Relaxed structures from a DFT study of cyclo[CH2CH2CH2CH2CH2CH] adsorbed on W(110)

They can include metastable forms and reference structures, such as a clean host or a free molecule. Learned potentials proposed many of the starting structures, and made any amorphous part.

A slab (C6H11W64), relaxed in rev-vdW-DF2 with the first 32 atoms held:
81
Lattice="10.9878 0 0 -3.6626 10.3594 0 0 0 25" pbc="T T F"
W 0 0 6
W 2.747 0 6
W 5.494 0 6
W 8.241 0 6
W -0.916 2.59 6
W 1.831 2.59 6
W 4.578 2.59 6
W 7.325 2.59 6
W -1.831 5.18 6
W 0.916 5.18 6
W 3.663 5.18 6
W 6.41 5.18 6
W -2.747 7.769 6
W 0 7.769 6
W 2.747 7.769 6
W 5.494 7.769 6
W 0.916 1.295 8.243
W 3.663 1.295 8.243
W 6.41 1.295 8.243
W 9.156 1.295 8.243
W 0 3.885 8.243
W 2.747 3.885 8.243
W 5.494 3.885 8.243
W 8.241 3.885 8.243
W -0.916 6.475 8.243
W 1.831 6.475 8.243
W 4.578 6.475 8.243
W 7.325 6.475 8.243
W -1.831 9.064 8.243
W 0.916 9.064 8.243
W 3.663 9.064 8.243
W 6.41 9.064 8.243
W 0 0 10.482
W 2.748 0.002 10.485
W 8.242 0.001 10.493
W 1.822 2.598 10.487
W 4.579 2.589 10.489
W 7.317 2.591 10.488
W 10.066 2.598 10.493
W -1.82 5.173 10.492
W 0.907 5.186 10.494
W 3.666 5.178 10.486
W 6.41 5.175 10.49
W -2.74 7.767 10.485
W 0.002 7.773 10.488
W 2.748 7.767 10.491
W 5.492 7.772 10.488
W 1.831 10.357 10.497
W 0.906 1.278 12.628
W 9.151 1.273 12.638
W 2.766 3.897 12.636
W 7.279 6.496 12.629
W -1.833 9.068 12.634
W 3.66 1.302 12.657
W 6.406 1.301 12.665
W -0.006 3.898 12.743
W 5.505 3.89 12.667
W 8.231 3.899 12.69
W -0.911 6.469 12.716
W 1.852 6.487 12.653
W 4.573 6.479 12.664
W 0.914 9.071 12.656
W 3.661 9.066 12.668
W 6.41 9.064 12.662
H 0.683 3.351 14.453
C -1.211 4.658 14.61
H -1.231 6.996 14.565
H 8.774 4.127 14.744
C -0.14 3.76 15.222
C -1.409 6.057 15.23
H 1.337 6.216 15.397
H -0.591 2.807 15.535
H 8.51 6.186 15.465
H 1.784 3.876 16.214
C 0.782 4.325 16.32
C 0.861 5.843 16.328
C -0.546 6.403 16.454
H -0.538 7.498 16.58
H 1.495 6.186 17.159
H 0.386 3.991 17.294
H -1.027 5.979 17.353

A slab (C6H11W64), relaxed in rev-vdW-DF2 with the first 32 atoms held:
81
Lattice="10.9878 0 0 -3.6626 10.3594 0 0 0 25" pbc="T T F"
W 0 0 6
W 2.747 0 6
W 5.494 0 6
W 8.241 0 6
W -0.916 2.59 6
W 1.831 2.59 6
W 4.578 2.59 6
W 7.325 2.59 6
W -1.831 5.18 6
W 0.916 5.18 6
W 3.663 5.18 6
W 6.41 5.18 6
W -2.747 7.769 6
W 0 7.769 6
W 2.747 7.769 6
W 5.494 7.769 6
W 0.916 1.295 8.243
W 3.663 1.295 8.243
W 6.41 1.295 8.243
W 9.156 1.295 8.243
W 0 3.885 8.243
W 2.747 3.885 8.243
W 5.494 3.885 8.243
W 8.241 3.885 8.243
W -0.916 6.475 8.243
W 1.831 6.475 8.243
W 4.578 6.475 8.243
W 7.325 6.475 8.243
W -1.831 9.064 8.243
W 0.916 9.064 8.243
W 3.663 9.064 8.243
W 6.41 9.064 8.243
W 2.755 -0.001 10.486
W 5.493 0.002 10.489
W -0.915 2.591 10.48
W 1.831 2.588 10.493
W 4.579 2.592 10.496
W 7.324 2.589 10.485
W 0.92 5.177 10.486
W 3.662 5.182 10.491
W 6.408 5.178 10.488
W 9.148 5.183 10.484
W 0 7.774 10.489
W 2.745 7.771 10.485
W 5.504 7.763 10.496
W 8.227 7.774 10.496
W -3.658 10.352 10.495
W 4.585 10.353 10.485
W 0.922 1.313 12.639
W 9.162 1.309 12.626
W 8.243 3.884 12.63
W -0.861 6.456 12.624
W 3.643 9.053 12.636
W 3.664 1.29 12.663
W 6.411 1.289 12.655
W 0.001 3.886 12.661
W 2.751 3.886 12.667
W 5.498 3.883 12.655
W 1.841 6.471 12.663
W 4.563 6.463 12.654
W 7.331 6.498 12.74
W -1.818 9.048 12.692
W 0.904 9.058 12.665
W 6.404 9.066 12.733
H 7.968 5.913 14.527
H 5.911 9.778 14.537
C 7.569 8.202 14.559
H -2.388 8.703 14.671
C 7.757 6.822 15.233
C 6.578 9.145 15.263
H 5.821 5.938 15.629
H -2.247 6.835 15.737
H 4.732 8.086 15.653
H 7.151 9.957 15.741
C 6.676 6.337 16.203
C 5.56 8.536 16.23
H 7.091 5.494 16.778
H 5.126 9.354 16.827
C 6.186 7.46 17.108
H 7.021 7.876 17.702
H 5.444 7.073 17.822

A slab (C6H11W64), relaxed in rev-vdW-DF2 with the first 32 atoms held:
81
Lattice="10.9878 0 0 -3.6626 10.3594 0 0 0 25" pbc="T T F"
W 0 0 6
W 2.747 0 6
W 5.494 0 6
W 8.241 0 6
W -0.916 2.59 6
W 1.831 2.59 6
W 4.578 2.59 6
W 7.325 2.59 6
W -1.831 5.18 6
W 0.916 5.18 6
W 3.663 5.18 6
W 6.41 5.18 6
W -2.747 7.769 6
W 0 7.769 6
W 2.747 7.769 6
W 5.494 7.769 6
W 0.916 1.295 8.243
W 3.663 1.295 8.243
W 6.41 1.295 8.243
W 9.156 1.295 8.243
W 0 3.885 8.243
W 2.747 3.885 8.243
W 5.494 3.885 8.243
W 8.241 3.885 8.243
W -0.916 6.475 8.243
W 1.831 6.475 8.243
W 4.578 6.475 8.243
W 7.325 6.475 8.243
W -1.831 9.064 8.243
W 0.916 9.064 8.243
W 3.663 9.064 8.243
W 6.41 9.064 8.243
W 2.747 0.003 10.49
W 5.495 0.001 10.494
W 10.987 0 10.478
W -0.917 2.59 10.482
W 1.831 2.591 10.487
W 4.576 2.588 10.492
W 7.326 2.585 10.486
W 0.911 5.188 10.493
W 3.661 5.181 10.486
W 6.402 5.178 10.487
W 9.148 5.184 10.496
W -2.741 7.765 10.495
W 0.009 7.77 10.485
W 2.749 7.769 10.49
W 5.5 7.76 10.491
W 4.578 10.357 10.488
W 0.014 3.866 12.649
W 5.48 3.889 12.641
W -1.824 9.097 12.633
W 6.421 9.071 12.643
W 0.912 1.304 12.655
W 3.668 1.297 12.662
W 6.404 1.286 12.659
W 9.161 1.288 12.65
W 2.745 3.887 12.659
W 8.251 3.853 12.657
W -0.929 6.447 12.705
W 1.818 6.471 12.657
W 4.597 6.469 12.656
W 7.358 6.498 12.732
W 0.925 9.06 12.659
W 3.667 9.06 12.655
H -1.258 6.262 14.673
C 8.563 6.274 14.675
H 8.497 4.034 14.772
H -2.451 8.407 15.175
C 8.234 4.95 15.39
H 7.148 4.899 15.577
C 8.261 7.441 15.643
H 7.171 7.492 15.82
H -0.9 4.732 16.482
C 9.005 4.772 16.704
H -0.894 7.362 16.78
C -1.98 7.284 16.976
H 8.735 3.812 17.172
C 8.705 5.942 17.645
H -2.242 8.119 17.646
H 7.638 5.909 17.933
H -1.701 5.838 18.575

A slab (C6H11W64), relaxed in rev-vdW-DF2 with the first 32 atoms held:
81
Lattice="10.9878 0 0 -3.6626 10.3594 0 0 0 25" pbc="T T F"
W 0 0 6
W 2.747 0 6
W 5.494 0 6
W 8.241 0 6
W -0.916 2.59 6
W 1.831 2.59 6
W 4.578 2.59 6
W 7.325 2.59 6
W -1.831 5.18 6
W 0.916 5.18 6
W 3.663 5.18 6
W 6.41 5.18 6
W -2.747 7.769 6
W 0 7.769 6
W 2.747 7.769 6
W 5.494 7.769 6
W 0.916 1.295 8.243
W 3.663 1.295 8.243
W 6.41 1.295 8.243
W 9.156 1.295 8.243
W 0 3.885 8.243
W 2.747 3.885 8.243
W 5.494 3.885 8.243
W 8.241 3.885 8.243
W -0.916 6.475 8.243
W 1.831 6.475 8.243
W 4.578 6.475 8.243
W 7.325 6.475 8.243
W -1.831 9.064 8.243
W 0.916 9.064 8.243
W 3.663 9.064 8.243
W 6.41 9.064 8.243
W 5.493 0 10.482
W 8.241 0.001 10.487
W -0.917 2.591 10.486
W 1.824 2.588 10.487
W 4.57 2.594 10.495
W 7.321 2.598 10.492
W -1.83 5.179 10.49
W 0.922 5.17 10.491
W 3.668 5.175 10.495
W 6.418 5.18 10.484
W -2.746 7.77 10.494
W 0 7.767 10.488
W 2.746 7.769 10.478
W 5.494 7.772 10.49
W -0.915 10.354 10.486
W 7.323 10.358 10.492
W 0.901 1.298 12.641
W 6.426 1.276 12.648
W 1.845 6.479 12.644
W 4.586 6.506 12.632
W 0.921 9.057 12.65
W 3.673 1.263 12.656
W 9.155 1.296 12.659
W 0.019 3.878 12.656
W 2.779 3.907 12.732
W 5.481 3.858 12.704
W 8.228 3.88 12.657
W -0.911 6.47 12.655
W 7.334 6.47 12.659
W -1.837 9.055 12.659
W 3.659 9.072 12.656
W 6.415 9.066 12.662
C 3.981 3.658 14.673
H 5.148 3.668 14.672
H 3.942 1.411 14.751
H 3.911 5.783 15.202
C 3.674 2.322 15.376
H 2.592 2.258 15.576
C 3.662 4.805 15.659
H 2.572 4.829 15.847
H 5.545 2.117 16.441
C 4.465 2.137 16.678
H 5.506 4.749 16.778
C 4.424 4.645 16.983
H 4.216 1.166 17.135
C 4.157 3.289 17.638
H 4.152 5.465 17.668
H 3.096 3.232 17.942
H 4.755 3.184 18.557

A slab (C6H11W64), relaxed in rev-vdW-DF2 with the first 32 atoms held:
81
Lattice="10.9878 0 0 -3.6626 10.3594 0 0 0 25" pbc="T T F"
W 0 0 6
W 2.747 0 6
W 5.494 0 6
W 8.241 0 6
W -0.916 2.59 6
W 1.831 2.59 6
W 4.578 2.59 6
W 7.325 2.59 6
W -1.831 5.18 6
W 0.916 5.18 6
W 3.663 5.18 6
W 6.41 5.18 6
W -2.747 7.769 6
W 0 7.769 6
W 2.747 7.769 6
W 5.494 7.769 6
W 0.916 1.295 8.243
W 3.663 1.295 8.243
W 6.41 1.295 8.243
W 9.156 1.295 8.243
W 0 3.885 8.243
W 2.747 3.885 8.243
W 5.494 3.885 8.243
W 8.241 3.885 8.243
W -0.916 6.475 8.243
W 1.831 6.475 8.243
W 4.578 6.475 8.243
W 7.325 6.475 8.243
W -1.831 9.064 8.243
W 0.916 9.064 8.243
W 3.663 9.064 8.243
W 6.41 9.064 8.243
W 8.231 0.003 10.493
W 10.984 0 10.489
W -0.916 2.589 10.48
W 1.833 2.591 10.483
W 4.584 2.588 10.496
W 7.317 2.599 10.497
W -1.829 5.179 10.488
W 0.917 5.18 10.488
W 3.674 5.178 10.494
W 6.41 5.195 10.477
W -2.745 7.773 10.495
W 0 7.768 10.492
W 2.749 7.769 10.487
W 5.491 7.771 10.488
W -0.921 10.356 10.486
W 1.834 10.355 10.486
W 3.63 1.278 12.636
W 8.269 3.899 12.642
W 7.315 6.475 12.644
W 0.921 9.05 12.649
W 0.9 1.294 12.651
W 6.445 1.313 12.703
W 9.167 1.306 12.657
W 5.482 3.837 12.728
W 0.005 3.884 12.655
W 2.73 3.892 12.656
W -0.913 6.479 12.664
W 1.833 6.477 12.656
W 4.583 6.46 12.653
W -1.836 9.054 12.659
W 3.657 9.077 12.659
W 6.405 9.067 12.658
H 6.387 1.593 14.662
C 5.749 2.568 14.684
H 3.796 1.448 14.779
H 3.288 3.915 15.058
H 7.517 3.756 15.232
C 4.458 2.124 15.399
H 5.561 5.295 15.381
C 6.569 3.412 15.694
C 3.626 3.287 15.921
H 4.724 1.46 16.249
C 5.771 4.604 16.223
H 2.71 2.92 16.409
H 6.863 2.769 16.551
C 4.449 4.17 16.862
H 6.38 5.17 16.946
H 3.861 5.053 17.16
H 4.658 3.601 17.787
